Relaxed surfaces of CdBeS2 (I-42d)

Miller indices refer to the conventional cell with roughly a = 5.5 Å, c = 10.1 Å. A slab's termination, or an adsorbate's site, needn't be the most stable one. Unless it was free, the lattice is the bulk crystal's, which may come from another functional.

A (110) slab (6 Be, 6 Cd and 12 S atoms), relaxed in r2SCAN:
24
Lattice="6.394 0 0 -1.7142 6.1599 0 0 0 24.5427" pbc="T T F"
S 2.688 5.548 7.1
S -0.066 2.108 7.571
Cd 2.122 3.24 7.749
Be 6.119 0.097 7.867
S -0.778 5.171 9.111
Be -0.809 3.024 9.311
Cd 1.561 6.154 9.286
S 3.568 2.466 9.661
S 0.37 2.481 11.041
Be 2.406 3.056 11.341
Cd -1.64 6.133 11.329
S 2.403 5.182 11.509
S 3.26 2.102 13.034
Cd -0.783 3.053 13.214
Be 1.549 6.136 13.202
S -0.487 5.561 13.502
S 2.711 5.546 14.881
Be -1.666 6.104 15.232
Cd 2.418 3.074 15.257
S 0.079 2.091 15.431
Be 5.262 3.177 16.676
Cd 2.979 0.16 16.794
S -0.923 5.188 16.971
S 3.546 2.468 17.443
